Relaxed surfaces of Ba4Nb3O12 (P63mc)

Miller indices refer to the conventional cell with roughly a = 5.9 Å, c = 19.5 Å. A slab's termination, or an adsorbate's site, needn't be the most stable one. Unless it was free, the lattice is the bulk crystal's, which may come from another functional.

A (0001) slab with C added as an adsorbate (8 Ba, 1 C, 6 Nb and 24 O atoms, net moment 0.5 μB), relaxed in RPBE with the first 29 atoms held:
39
Lattice="5.945 0 0 -2.9725 5.1486 0 0 0 33.4826" pbc="T T F"
Ba 2.973 1.716 7.134
O 0 1.783 7.33
O -1.428 4.257 7.33
O 1.428 4.257 7.33
Nb 0 3.432 8.165
Ba 0 0 9.453
O 2.973 0.063 9.643
O 1.541 2.543 9.643
O 4.404 2.543 9.643
Nb 2.973 1.716 10.755
O 1.528 0.882 11.971
O 4.417 0.882 11.971
O 2.973 3.384 11.971
Ba 0 3.432 12.078
Nb 0 0 13.401
O 0 1.661 14.261
O -1.534 4.318 14.261
O 1.534 4.318 14.261
Ba 2.973 1.716 14.494
Ba 0 3.432 16.489
O 1.58 0.912 17.154
O 4.365 0.912 17.154
O 2.973 3.324 17.154
Nb 2.973 1.716 18.084
Ba 0 0 19.201
O -1.453 2.594 19.531
O 1.453 2.594 19.531
O 0 5.11 19.531
Nb 0 3.432 20.594
Ba 2.938 1.696 21.666
O -0.016 1.683 21.927
O -1.523 4.293 21.927
O 1.367 4.222 22.008
Nb 0.033 0.019 22.945
O 3.919 0.983 24.13
O 2.811 2.902 24.13
O 0.862 0.498 24.458
Ba 0.249 3.576 24.517
C 3.827 2.21 24.622

A (0001) slab with C added as an adsorbate (8 Ba, 1 C, 6 Nb and 24 O atoms, net moment 1.8 μB), relaxed in RPBE with the first 29 atoms held:
39
Lattice="5.945 0 0 -2.9725 5.1486 0 0 0 33.4826" pbc="T T F"
Ba 0 3.432 6.714
O 1.425 0.822 6.878
O 4.521 0.822 6.878
O 2.973 3.504 6.878
Nb 0 0 7.741
Ba 2.973 1.716 9.002
O 0 1.779 9.164
O -1.432 4.259 9.164
O 1.432 4.259 9.164
Nb 0 3.432 10.389
O -1.453 2.594 11.451
O 1.453 2.594 11.451
O 0 5.11 11.451
Ba 0 0 11.781
Nb 2.973 1.716 12.899
O 1.58 0.912 13.829
O 4.365 0.912 13.829
O 2.973 3.324 13.829
Ba 0 3.432 14.494
Ba 2.973 1.716 16.489
O 0 1.661 16.722
O -1.534 4.318 16.722
O 1.534 4.318 16.722
Nb 0 0 17.582
Ba 0 3.432 18.904
O 1.528 0.882 19.012
O 4.417 0.882 19.012
O 2.973 3.384 19.012
Nb 2.973 1.716 20.228
Ba 0 0 21.162
O 2.973 0.03 21.466
O 1.512 2.559 21.466
O 4.433 2.559 21.466
Nb 0 3.432 22.529
Ba 2.973 1.716 24.057
O 0 2.063 24.126
O -1.186 4.117 24.126
O 1.186 4.117 24.126
C 0 3.432 24.678

A (0001) slab with C added as an adsorbate (8 Ba, 1 C, 6 Nb and 24 O atoms, net moment 0.9 μB), relaxed in RPBE with the first 29 atoms held:
39
Lattice="5.945 0 0 -2.9725 5.1486 0 0 0 33.4826" pbc="T T F"
Ba 0 3.432 6.714
O 1.425 0.822 6.878
O 4.521 0.822 6.878
O 2.973 3.504 6.878
Nb 0 0 7.741
Ba 2.973 1.716 9.002
O 0 1.779 9.164
O -1.432 4.259 9.164
O 1.432 4.259 9.164
Nb 0 3.432 10.389
O -1.453 2.594 11.451
O 1.453 2.594 11.451
O 0 5.11 11.451
Ba 0 0 11.781
Nb 2.973 1.716 12.899
O 1.58 0.912 13.829
O 4.365 0.912 13.829
O 2.973 3.324 13.829
Ba 0 3.432 14.494
Ba 2.973 1.716 16.489
O 0 1.661 16.722
O -1.534 4.318 16.722
O 1.534 4.318 16.722
Nb 0 0 17.582
Ba 0 3.432 18.904
O 1.528 0.882 19.012
O 4.417 0.882 19.012
O 2.973 3.384 19.012
Nb 2.973 1.716 20.228
Ba 0 0.029 21.139
O 2.973 0.107 21.514
O -1.471 2.571 21.466
O 1.471 2.571 21.466
Nb 0 3.358 22.542
O -1.862 4.609 23.621
O 1.862 4.609 23.621
O 0 2.347 24.019
Ba 2.973 1.362 24.052
C 2.973 4.084 24.12

A (0001) slab (8 Ba, 6 Nb and 24 O atoms, net moment 1 μB), relaxed in RPBE with the first 29 atoms held:
38
Lattice="5.945 0 0 -2.9725 5.1486 0 0 0 33.4826" pbc="T T F"
Ba 0 3.432 6.714
O 1.425 0.822 6.878
O 4.521 0.822 6.878
O 2.973 3.504 6.878
Nb 0 0 7.741
Ba 2.973 1.716 9.002
O 0 1.779 9.164
O -1.432 4.259 9.164
O 1.432 4.259 9.164
Nb 0 3.432 10.389
O -1.453 2.594 11.451
O 1.453 2.594 11.451
O 0 5.11 11.451
Ba 0 0 11.781
Nb 2.973 1.716 12.899
O 1.58 0.912 13.829
O 4.365 0.912 13.829
O 2.973 3.324 13.829
Ba 0 3.432 14.494
Ba 2.973 1.716 16.489
O 0 1.661 16.722
O -1.534 4.318 16.722
O 1.534 4.318 16.722
Nb 0 0 17.582
Ba 0 3.432 18.904
O 1.528 0.882 19.012
O 4.417 0.882 19.012
O 2.973 3.384 19.012
Nb 2.973 1.716 20.228
O 2.973 0.063 21.339
O 1.541 2.543 21.339
O 4.404 2.543 21.339
Ba 0 0 21.528
Nb 0 3.432 22.816
O 0 1.783 23.652
O -1.428 4.257 23.652
O 1.428 4.257 23.652
Ba 2.973 1.716 23.849

A (0001) slab with H added as an adsorbate (8 Ba, 1 H, 6 Nb and 24 O atoms), relaxed in RPBE with the first 29 atoms held:
39
Lattice="5.945 0 0 -2.9725 5.1486 0 0 0 33.4826" pbc="T T F"
Ba 2.973 1.716 7.134
O 0 1.783 7.33
O -1.428 4.257 7.33
O 1.428 4.257 7.33
Nb 0 3.432 8.165
Ba 0 0 9.453
O 2.973 0.063 9.643
O 1.541 2.543 9.643
O 4.404 2.543 9.643
Nb 2.973 1.716 10.755
O 1.528 0.882 11.971
O 4.417 0.882 11.971
O 2.973 3.384 11.971
Ba 0 3.432 12.078
Nb 0 0 13.401
O 0 1.661 14.261
O -1.534 4.318 14.261
O 1.534 4.318 14.261
Ba 2.973 1.716 14.494
Ba 0 3.432 16.489
O 1.58 0.912 17.154
O 4.365 0.912 17.154
O 2.973 3.324 17.154
Nb 2.973 1.716 18.084
Ba 0 0 19.201
O -1.453 2.594 19.531
O 1.453 2.594 19.531
O 0 5.11 19.531
Nb 0 3.432 20.594
O -1.711 4.427 21.688
Ba 2.993 1.701 21.789
O -0.162 1.919 21.939
O 1.243 4.329 21.939
Nb -2.838 5.066 23.131
O 1.477 0.803 24.04
O 3.043 3.464 24.045
Ba 0.22 3.298 24.276
O 4.593 0.767 24.431
H 3.754 1.26 24.469

A (0001) slab (8 Ba, 6 Nb and 24 O atoms, net moment 1.2 μB), relaxed in RPBE with the first 29 atoms held:
38
Lattice="5.945 0 0 -2.9725 5.1486 0 0 0 33.4826" pbc="T T F"
Ba 2.973 1.716 7.134
O 0 1.783 7.33
O -1.428 4.257 7.33
O 1.428 4.257 7.33
Nb 0 3.432 8.165
Ba 0 0 9.453
O 2.973 0.063 9.643
O 1.541 2.543 9.643
O 4.404 2.543 9.643
Nb 2.973 1.716 10.755
O 1.528 0.882 11.971
O 4.417 0.882 11.971
O 2.973 3.384 11.971
Ba 0 3.432 12.078
Nb 0 0 13.401
O 0 1.661 14.261
O -1.534 4.318 14.261
O 1.534 4.318 14.261
Ba 2.973 1.716 14.494
Ba 0 3.432 16.489
O 1.58 0.912 17.154
O 4.365 0.912 17.154
O 2.973 3.324 17.154
Nb 2.973 1.716 18.084
Ba 0 0 19.201
O -1.453 2.594 19.531
O 1.453 2.594 19.531
O 0 5.11 19.531
Nb 0 3.432 20.594
O -0.089 1.777 21.81
O 1.497 4.184 21.801
O -1.385 4.349 21.812
Ba 2.976 1.713 21.98
Nb -2.966 5.142 23.227
O 4.393 0.557 24.08
O 1.259 1.054 24.104
O 3.257 3.521 24.096
Ba 0.003 3.427 24.31

A (0001) slab with N added as an adsorbate (8 Ba, 1 N, 6 Nb and 24 O atoms, net moment 1.7 μB), relaxed in RPBE with the first 29 atoms held:
39
Lattice="5.945 0 0 -2.9725 5.1486 0 0 0 33.4826" pbc="T T F"
Ba 2.973 1.716 7.134
O 0 1.783 7.33
O -1.428 4.257 7.33
O 1.428 4.257 7.33
Nb 0 3.432 8.165
Ba 0 0 9.453
O 2.973 0.063 9.643
O 1.541 2.543 9.643
O 4.404 2.543 9.643
Nb 2.973 1.716 10.755
O 1.528 0.882 11.971
O 4.417 0.882 11.971
O 2.973 3.384 11.971
Ba 0 3.432 12.078
Nb 0 0 13.401
O 0 1.661 14.261
O -1.534 4.318 14.261
O 1.534 4.318 14.261
Ba 2.973 1.716 14.494
Ba 0 3.432 16.489
O 1.58 0.912 17.154
O 4.365 0.912 17.154
O 2.973 3.324 17.154
Nb 2.973 1.716 18.084
Ba 0 0 19.201
O -1.453 2.594 19.531
O 1.453 2.594 19.531
O 0 5.11 19.531
Nb 0 3.432 20.594
O 1.692 4.368 21.675
Ba 2.951 1.721 21.812
O 0.249 1.847 22.001
O -1.176 4.363 21.993
Nb 2.816 5.103 22.989
O 4.551 0.843 24.01
O 3.097 3.625 24.051
Ba -0.271 3.323 24.405
O 1.455 1.027 24.751
N 1.76 0.605 25.877

A (0001) slab with N added as an adsorbate (8 Ba, 1 N, 6 Nb and 24 O atoms, net moment 0.8 μB), relaxed in RPBE with the first 29 atoms held:
39
Lattice="5.945 0 0 -2.9725 5.1486 0 0 0 33.4826" pbc="T T F"
Ba 0 3.432 6.714
O 1.425 0.822 6.878
O 4.521 0.822 6.878
O 2.973 3.504 6.878
Nb 0 0 7.741
Ba 2.973 1.716 9.002
O 0 1.779 9.164
O -1.432 4.259 9.164
O 1.432 4.259 9.164
Nb 0 3.432 10.389
O -1.453 2.594 11.451
O 1.453 2.594 11.451
O 0 5.11 11.451
Ba 0 0 11.781
Nb 2.973 1.716 12.899
O 1.58 0.912 13.829
O 4.365 0.912 13.829
O 2.973 3.324 13.829
Ba 0 3.432 14.494
Ba 2.973 1.716 16.489
O 0 1.661 16.722
O -1.534 4.318 16.722
O 1.534 4.318 16.722
Nb 0 0 17.582
Ba 0 3.432 18.904
O 1.528 0.882 19.012
O 4.417 0.882 19.012
O 2.973 3.384 19.012
Nb 2.973 1.716 20.228
Ba 0.068 0.039 21.186
O 1.405 2.474 21.443
O -0.127 5.128 21.443
O 4.255 2.457 21.486
Nb 0.295 3.603 22.739
O 1.762 4.45 23.374
Ba 3.126 1.805 23.871
O -0.138 1.985 24.002
O -1.322 4.037 24.002
N -0.238 3.295 24.689

A (0001) slab with O added as an adsorbate (8 Ba, 6 Nb and 25 O atoms, net moment 1.2 μB), relaxed in RPBE with the first 29 atoms held:
39
Lattice="5.945 0 0 -2.9725 5.1486 0 0 0 33.4826" pbc="T T F"
Ba 2.973 1.716 7.134
O 0 1.783 7.33
O -1.428 4.257 7.33
O 1.428 4.257 7.33
Nb 0 3.432 8.165
Ba 0 0 9.453
O 2.973 0.063 9.643
O 1.541 2.543 9.643
O 4.404 2.543 9.643
Nb 2.973 1.716 10.755
O 1.528 0.882 11.971
O 4.417 0.882 11.971
O 2.973 3.384 11.971
Ba 0 3.432 12.078
Nb 0 0 13.401
O 0 1.661 14.261
O -1.534 4.318 14.261
O 1.534 4.318 14.261
Ba 2.973 1.716 14.494
Ba 0 3.432 16.489
O 1.58 0.912 17.154
O 4.365 0.912 17.154
O 2.973 3.324 17.154
Nb 2.973 1.716 18.084
Ba 0 0 19.201
O -1.453 2.594 19.531
O 1.453 2.594 19.531
O 0 5.11 19.531
Nb 0 3.432 20.594
O 0.103 1.489 21.66
Ba 2.934 1.735 21.828
O -1.332 3.951 21.982
O 1.533 4.067 22.015
Nb -0.078 0.186 23.02
O 1.403 0.61 24.045
O 4.563 1.015 23.999
Ba -0.161 3.609 24.419
O 2.652 3.506 24.648
O 3.25 3.429 25.818

A (0001) slab with O added as an adsorbate (8 Ba, 6 Nb and 25 O atoms, net moment 1.2 μB), relaxed in RPBE with the first 29 atoms held:
39
Lattice="5.945 0 0 -2.9725 5.1486 0 0 0 33.4826" pbc="T T F"
Ba 2.973 1.716 7.134
O 0 1.783 7.33
O -1.428 4.257 7.33
O 1.428 4.257 7.33
Nb 0 3.432 8.165
Ba 0 0 9.453
O 2.973 0.063 9.643
O 1.541 2.543 9.643
O 4.404 2.543 9.643
Nb 2.973 1.716 10.755
O 1.528 0.882 11.971
O 4.417 0.882 11.971
O 2.973 3.384 11.971
Ba 0 3.432 12.078
Nb 0 0 13.401
O 0 1.661 14.261
O -1.534 4.318 14.261
O 1.534 4.318 14.261
Ba 2.973 1.716 14.494
Ba 0 3.432 16.489
O 1.58 0.912 17.154
O 4.365 0.912 17.154
O 2.973 3.324 17.154
Nb 2.973 1.716 18.084
Ba 0 0 19.201
O -1.453 2.594 19.531
O 1.453 2.594 19.531
O 0 5.11 19.531
Nb 0 3.432 20.594
O -1.674 4.399 21.681
Ba 2.984 1.71 21.822
O -0.215 1.898 21.975
O 1.221 4.385 21.975
Nb -2.842 5.073 22.999
O 1.328 0.857 24.036
O 2.894 3.57 24.036
Ba 0.234 3.297 24.396
O 4.39 0.898 24.499
O 4.451 0.862 25.814

A (0001) slab with O added as an adsorbate (8 Ba, 6 Nb and 25 O atoms, net moment 1.7 μB), relaxed in RPBE with the first 29 atoms held:
39
Lattice="5.945 0 0 -2.9725 5.1486 0 0 0 33.4826" pbc="T T F"
Ba 0 3.432 6.714
O 1.425 0.822 6.878
O 4.521 0.822 6.878
O 2.973 3.504 6.878
Nb 0 0 7.741
Ba 2.973 1.716 9.002
O 0 1.779 9.164
O -1.432 4.259 9.164
O 1.432 4.259 9.164
Nb 0 3.432 10.389
O -1.453 2.594 11.451
O 1.453 2.594 11.451
O 0 5.11 11.451
Ba 0 0 11.781
Nb 2.973 1.716 12.899
O 1.58 0.912 13.829
O 4.365 0.912 13.829
O 2.973 3.324 13.829
Ba 0 3.432 14.494
Ba 2.973 1.716 16.489
O 0 1.661 16.722
O -1.534 4.318 16.722
O 1.534 4.318 16.722
Nb 0 0 17.582
Ba 0 3.432 18.904
O 1.528 0.882 19.012
O 4.417 0.882 19.012
O 2.973 3.384 19.012
Nb 2.973 1.716 20.228
O 1.408 2.749 21.259
Ba 2.97 5.08 21.345
O 2.791 0.241 21.484
O 4.366 2.638 21.463
Nb 0.123 3.213 22.65
O 0.271 1.639 23.56
O 1.202 4.306 23.65
O -1.611 3.841 23.926
Ba 2.959 1.401 24.126
O -1.437 4.291 25.206

A (0001) slab with CO added as an adsorbate (8 Ba, 1 C, 6 Nb and 25 O atoms, net moment 0.6 μB), relaxed in RPBE with the first 29 atoms held:
40
Lattice="5.945 0 0 -2.9725 5.1486 0 0 0 33.4826" pbc="T T F"
Ba 2.973 1.716 7.134
O 0 1.783 7.33
O -1.428 4.257 7.33
O 1.428 4.257 7.33
Nb 0 3.432 8.165
Ba 0 0 9.453
O 2.973 0.063 9.643
O 1.541 2.543 9.643
O 4.404 2.543 9.643
Nb 2.973 1.716 10.755
O 1.528 0.882 11.971
O 4.417 0.882 11.971
O 2.973 3.384 11.971
Ba 0 3.432 12.078
Nb 0 0 13.401
O 0 1.661 14.261
O -1.534 4.318 14.261
O 1.534 4.318 14.261
Ba 2.973 1.716 14.494
Ba 0 3.432 16.489
O 1.58 0.912 17.154
O 4.365 0.912 17.154
O 2.973 3.324 17.154
Nb 2.973 1.716 18.084
Ba 0 0 19.201
O -1.453 2.594 19.531
O 1.453 2.594 19.531
O 0 5.11 19.531
Nb 0 3.432 20.594
Ba 2.937 1.737 21.712
O 1.741 4.193 21.771
O -1.105 4.189 21.99
O 0.313 1.694 22.113
Nb 5.644 0.087 23.043
O 4.193 0.807 23.92
O 3.37 4.228 24.406
Ba -0.183 3.642 24.721
O 0.995 1.896 26.514
O 2.358 0.078 27.038
C 1.662 1.071 27.111

A (0001) slab with CO added as an adsorbate (8 Ba, 1 C, 6 Nb and 25 O atoms, net moment 1.8 μB), relaxed in RPBE with the first 29 atoms held:
40
Lattice="5.945 0 0 -2.9725 5.1486 0 0 0 33.4826" pbc="T T F"
Ba 0 3.432 6.714
O 1.425 0.822 6.878
O 4.521 0.822 6.878
O 2.973 3.504 6.878
Nb 0 0 7.741
Ba 2.973 1.716 9.002
O 0 1.779 9.164
O -1.432 4.259 9.164
O 1.432 4.259 9.164
Nb 0 3.432 10.389
O -1.453 2.594 11.451
O 1.453 2.594 11.451
O 0 5.11 11.451
Ba 0 0 11.781
Nb 2.973 1.716 12.899
O 1.58 0.912 13.829
O 4.365 0.912 13.829
O 2.973 3.324 13.829
Ba 0 3.432 14.494
Ba 2.973 1.716 16.489
O 0 1.661 16.722
O -1.534 4.318 16.722
O 1.534 4.318 16.722
Nb 0 0 17.582
Ba 0 3.432 18.904
O 1.528 0.882 19.012
O 4.417 0.882 19.012
O 2.973 3.384 19.012
Nb 2.973 1.716 20.228
Ba 0.023 0.03 21.326
O -0.049 4.989 21.283
O 4.379 2.324 21.498
O 1.496 2.381 21.479
Nb 0.06 3.617 22.624
O -1.373 4.105 23.649
O 1.451 4.3 23.582
O 0.186 1.734 24.006
Ba 3.029 1.989 24.082
C 0.101 1.648 25.291
O -0.863 1.61 26.041

A (0001) slab with CO added as an adsorbate (8 Ba, 1 C, 6 Nb and 25 O atoms, net moment 1.2 μB), relaxed in RPBE with the first 29 atoms held:
40
Lattice="5.945 0 0 -2.9725 5.1486 0 0 0 33.4826" pbc="T T F"
Ba 2.973 1.716 7.134
O 0 1.783 7.33
O -1.428 4.257 7.33
O 1.428 4.257 7.33
Nb 0 3.432 8.165
Ba 0 0 9.453
O 2.973 0.063 9.643
O 1.541 2.543 9.643
O 4.404 2.543 9.643
Nb 2.973 1.716 10.755
O 1.528 0.882 11.971
O 4.417 0.882 11.971
O 2.973 3.384 11.971
Ba 0 3.432 12.078
Nb 0 0 13.401
O 0 1.661 14.261
O -1.534 4.318 14.261
O 1.534 4.318 14.261
Ba 2.973 1.716 14.494
Ba 0 3.432 16.489
O 1.58 0.912 17.154
O 4.365 0.912 17.154
O 2.973 3.324 17.154
Nb 2.973 1.716 18.084
Ba 0 0 19.201
O -1.453 2.594 19.531
O 1.453 2.594 19.531
O 0 5.11 19.531
Nb 0 3.432 20.594
O -0.088 1.768 21.807
O 1.492 4.181 21.807
O -1.39 4.338 21.811
Ba 2.973 1.712 21.983
Nb 2.973 5.14 23.227
O 4.4 0.573 24.087
O 1.27 1.044 24.096
O 3.244 3.522 24.108
Ba -0.001 3.428 24.321
C 1.861 2.493 27.032
O 2.741 1.993 27.554

A (11-20) slab (32 Ba, 24 Nb and 96 O atoms, net moment 8 μB), relaxed in r2SCAN with the first 60 atoms held:
152
Lattice="10.1095 0 0 0 19.1801 0 0 0 27.4277" pbc="T T F"
Nb 6.74 1.062 12.255
O 8.325 2.028 12.255
Ba 3.37 2.598 12.255
Ba 6.74 4.504 12.255
O 1.649 4.783 12.255
Nb 0 5.628 12.255
Ba 3.37 6.913 12.255
O 8.39 7.046 12.255
Nb 6.74 8.186 12.255
O 5.081 9.291 12.255
Ba 0 9.56 12.255
Nb 3.37 10.652 12.255
O 1.784 11.618 12.255
Ba 6.74 12.188 12.255
Ba 3.37 14.094 12.255
O 8.46 14.373 12.255
Nb 0 15.218 12.255
Ba 6.74 16.503 12.255
O 1.72 16.636 12.255
Nb 3.37 17.776 12.255
O 5.028 18.881 12.255
Ba 0 19.15 12.255
O 5.947 2.028 13.628
O 4.163 11.618 13.628
O 4.23 4.783 13.745
O 9.285 4.783 13.683
O 0.86 7.046 13.744
O 5.915 7.046 13.684
O 2.514 9.291 13.737
O 7.569 9.291 13.691
O 0.825 14.373 13.683
O 5.879 14.373 13.745
O 4.195 16.636 13.684
O 9.25 16.636 13.744
O 2.541 18.881 13.691
O 7.595 18.881 13.737
O 0.892 2.028 13.8
O 9.217 11.618 13.8
Nb 1.685 1.062 15.173
O 3.271 2.028 15.173
Ba 8.425 2.598 15.173
Ba 1.685 4.504 15.173
O 6.704 4.783 15.173
Nb 5.055 5.628 15.173
Ba 8.425 6.913 15.173
O 3.335 7.046 15.173
Nb 1.685 8.186 15.173
O 0.026 9.291 15.173
Ba 5.055 9.56 15.173
Nb 8.425 10.652 15.173
O 6.839 11.618 15.173
Ba 1.685 12.188 15.173
Ba 8.425 14.094 15.173
O 3.405 14.373 15.173
Nb 5.055 15.218 15.173
Ba 1.685 16.503 15.173
O 6.775 16.636 15.173
Nb 8.425 17.776 15.173
O 10.083 18.881 15.173
Ba 5.055 19.15 15.173
O 3.959 5.568 7.908
O 6.15 15.158 7.908
O 7.653 9.547 7.954
O 2.457 19.137 7.954
O 0.509 2.441 8.213
O 9.601 12.031 8.213
O 7.456 0.158 8.262
O 2.654 9.748 8.262
O 0.856 7.074 8.489
O 9.253 16.664 8.489
Nb 1.457 1.051 8.995
O 6.704 4.995 8.975
Nb 8.653 10.641 8.995
O 3.406 14.585 8.975
Ba 1.758 4.638 9.195
Ba 8.352 14.228 9.195
Ba 8.19 2.621 9.29
Nb 1.858 8.502 9.314
Ba 1.919 12.211 9.29
Nb 8.252 18.092 9.314
Ba 4.841 0.096 9.368
Nb 5.078 5.756 9.43
Ba 8.503 7.104 9.393
O 3.559 7.266 9.388
Ba 5.269 9.686 9.368
Nb 5.032 15.346 9.43
Ba 1.607 16.694 9.393
O 6.551 16.856 9.388
O 9.954 0.073 9.613
O 0.156 9.663 9.613
O 2.652 2.185 9.847
O 7.458 11.775 9.847
O 4.315 4.688 10.681
O 9.327 4.829 10.725
O 5.936 7.07 10.677
O 5.794 14.278 10.681
O 0.783 14.419 10.725
O 4.173 16.66 10.677
O 5.976 1.996 10.78
O 0.849 7.123 10.812
O 7.614 9.252 10.844
O 4.134 11.586 10.78
O 9.26 16.713 10.812
O 2.495 18.842 10.844
O 2.565 9.184 10.974
O 7.544 18.774 10.974
O 7.62 9.184 16.454
O 2.49 18.774 16.454
O 0.921 1.996 16.648
O 5.904 7.123 16.616
O 2.559 9.252 16.584
O 9.189 11.586 16.648
O 4.206 16.713 16.616
O 7.55 18.842 16.584
O 9.37 4.688 16.747
O 4.272 4.829 16.702
O 0.74 14.278 16.747
O 5.838 14.419 16.702
O 0.881 7.07 16.751
O 9.228 16.66 16.751
O 7.706 2.185 17.581
O 2.403 11.775 17.581
O 4.899 0.073 17.815
O 5.21 9.663 17.815
Nb 0.023 5.756 17.998
Ba 3.448 7.104 18.035
O 8.613 7.266 18.04
Nb 10.087 15.346 17.998
Ba 6.661 16.694 18.035
O 1.496 16.856 18.04
Ba 9.896 0.096 18.06
Ba 3.135 2.621 18.137
Nb 6.912 8.502 18.114
Ba 0.214 9.686 18.06
Ba 6.974 12.211 18.137
Nb 3.197 18.092 18.114
Ba 6.813 4.638 18.233
Ba 3.297 14.228 18.233
Nb 6.512 1.051 18.433
Nb 3.598 10.641 18.433
O 1.649 4.995 18.453
O 8.46 14.585 18.453
O 5.911 7.074 18.939
O 4.198 16.664 18.939
O 2.401 0.158 19.166
O 5.564 2.441 19.215
O 7.708 9.748 19.166
O 4.546 12.031 19.215
O 9.014 5.568 19.52
O 2.598 9.547 19.473
O 1.095 15.158 19.52
O 7.511 19.137 19.473

A (0001) slab (8 Ba, 6 Nb and 24 O atoms, net moment 1.8 μB), relaxed in r2SCAN with the first 18 atoms held:
38
Lattice="5.8367 0 0 -2.9184 5.0547 0 0 0 33.074" pbc="T T F"
O -1.436 2.541 12.687
O 1.436 2.541 12.687
O 0 5.028 12.687
Ba 0 0 12.956
Nb 2.918 1.685 14.047
O 1.545 0.892 15.014
O 4.292 0.892 15.014
O 2.918 3.271 15.014
Ba 0 3.37 15.584
Ba 2.918 1.685 17.49
O 0 1.649 17.769
O -1.49 4.23 17.769
O 1.49 4.23 17.769
Nb 0 0 18.614
Ba 0 3.37 19.899
O 1.49 0.86 20.032
O 4.347 0.86 20.032
O 2.918 3.335 20.032
Ba 0 3.37 7.985
O 1.413 0.816 8.175
O 4.424 0.816 8.175
O 2.918 3.424 8.175
Nb 0 0 9.039
Ba 2.918 1.685 10.267
O 0 1.734 10.432
O -1.417 4.188 10.432
O 1.417 4.188 10.432
Nb 0 3.37 11.611
Nb 2.918 1.685 21.141
O 2.918 0.048 22.307
O 1.501 2.503 22.307
O 4.336 2.503 22.307
Ba 0 0 22.463
Nb 0 3.37 23.712
O 0 1.736 24.568
O -1.415 4.187 24.568
O 1.415 4.187 24.568
Ba 2.918 1.685 24.757

A (11-21) slab (32 Ba, 24 Nb and 96 O atoms, net moment 7.5 μB), relaxed in r2SCAN with the first 69 atoms held:
152
Lattice="10.1095 0 0 5.0547 19.4009 0 0 0 29.423" pbc="T T F"
O 8.325 1.127 12.143
Ba 3.37 1.691 12.228
O 4.163 10.814 12.228
Ba 6.74 3.575 12.515
O 5.879 13.556 12.527
O 1.649 3.851 12.557
O 10.934 13.547 12.588
Nb 10.109 4.686 12.684
Ba 3.37 5.957 12.878
O 8.39 6.088 12.898
O 4.195 15.784 12.928
O 9.25 15.793 12.868
Nb 6.74 7.215 13.069
O 5.081 8.307 13.235
O 7.595 18.011 13.213
Ba 10.109 8.574 13.276
O 12.65 18.004 13.258
Nb 3.37 9.652 13.44
O 5.947 0.92 13.5
O 11.894 10.608 13.585
O 0.892 0.895 13.67
Ba 6.74 11.172 13.671
O 4.23 3.627 14.03
O 9.285 3.636 13.969
Ba 13.479 13.056 13.958
O 8.46 13.332 14
Nb 10.109 14.167 14.127
O 5.915 5.873 14.31
Ba 6.74 15.438 14.32
O 11.829 15.569 14.34
O 10.969 5.864 14.37
Nb 13.479 16.696 14.512
O 2.514 8.084 14.7
O 7.569 8.091 14.655
O 5.028 17.788 14.678
Ba 10.109 18.055 14.718
O 4.163 10.401 14.943
Nb 6.74 19.133 14.882
O 3.271 0.688 15.028
Ba 8.425 1.252 15.114
O 9.217 10.375 15.113
Ba 1.685 3.136 15.4
O 6.704 3.412 15.442
O 10.934 13.117 15.412
O 5.879 13.108 15.473
Nb 5.055 4.247 15.569
Ba 8.425 5.518 15.763
O 3.335 5.649 15.783
O 9.25 15.345 15.813
O 4.195 15.354 15.753
Nb 11.794 6.776 15.954
O 10.136 7.868 16.12
O 7.595 17.565 16.143
O 12.65 17.572 16.098
Ba 5.055 8.135 16.161
Nb 8.425 9.213 16.325
O 0.892 0.481 16.385
O 6.839 10.169 16.47
O 5.947 0.456 16.555
Ba 11.794 10.733 16.556
Ba 8.425 12.617 16.843
O 4.23 3.197 16.854
O 9.285 3.188 16.915
O 3.405 12.893 16.885
Nb 5.055 13.728 17.012
O 10.969 5.434 17.195
Ba 11.794 14.999 17.205
O 6.775 15.13 17.225
O 5.915 5.425 17.255
O 2.866 0.054 7.783
O 4.254 4.933 8.319
O 7.695 9.175 9.045
Nb 1.686 0.271 9.146
Ba 10.046 18.557 9.058
O 15.055 19.248 9.085
O 10.931 6.813 9.157
O 2.773 9.384 9.412
Ba 1.935 4.484 9.496
O 9.653 11.672 9.473
O 6.847 4.427 9.588
Ba 8.571 2.057 9.736
O 1.59 2 9.779
O 6.03 14.064 9.768
Nb 5.15 5.124 9.868
Ba 8.503 6.611 10.096
O 3.506 6.721 10.15
Nb 8.772 10.179 10.131
O 9.281 16.317 10.149
Nb 12.118 7.939 10.22
O 6.094 1.137 10.54
Ba 5.352 9.134 10.451
O 12.601 18.12 10.541
O 7.643 18.746 10.543
O 10.312 9.186 10.705
Ba 8.367 13.627 10.737
Ba 12.069 11.59 10.767
O 4.303 3.942 10.998
O 13.504 13.976 10.964
O 9.347 4.133 11.059
Nb 5.152 14.595 11.241
O 5.942 6.373 11.345
O 7.664 11.143 11.268
O 10.964 6.39 11.453
O 6.666 16.126 11.476
Ba 11.755 15.854 11.561
Nb 8.403 17.043 11.683
O 10.092 18.268 11.819
O 7.611 8.476 11.873
Ba 5.023 18.397 11.942
Nb 6.703 0.122 12.027
O 2.516 8.432 12.012
O 10.102 17.246 17.326
O 7.599 7.557 17.372
O 2.609 7.629 17.537
Nb 8.346 16.372 17.515
Ba 3.349 0.721 17.737
Ba 5.086 17.614 17.687
Nb 11.901 18.534 17.845
O 8.325 0.194 17.891
O 9.16 9.904 17.934
Ba 6.868 2.681 18.295
Nb 10.109 3.966 18.338
O 10.765 12.558 18.402
O 5.846 12.747 18.426
O 4.177 15.057 18.497
O 1.643 3.169 18.596
Ba 3.483 5.19 18.617
O 8.692 5.484 18.675
O 9.148 14.905 18.73
O 5.68 0.318 18.809
O 5.152 7.669 18.771
Nb 6.878 6.622 18.896
O 12.318 9.843 18.927
O 7.566 17.317 18.866
O 12.453 17.083 18.953
Ba 10.246 7.821 19.079
Nb 3.49 8.585 19.443
O 5.981 4.983 19.468
Ba 6.952 10.36 19.496
O 9.002 3.492 19.789
Nb 10.053 13.457 19.817
Ba 3.198 12.125 19.951
O 7.648 7.713 20.128
Ba 6.677 14.787 20.102
O 11.638 14.779 20.119
Nb 13.57 15.676 20.136
O 8.4 12.68 20.208
O 2.568 7.36 20.395
O 4.505 9.866 20.35
O 4.699 16.931 20.474
O 4.191 14.277 21.091
O 11.13 12.877 21.271
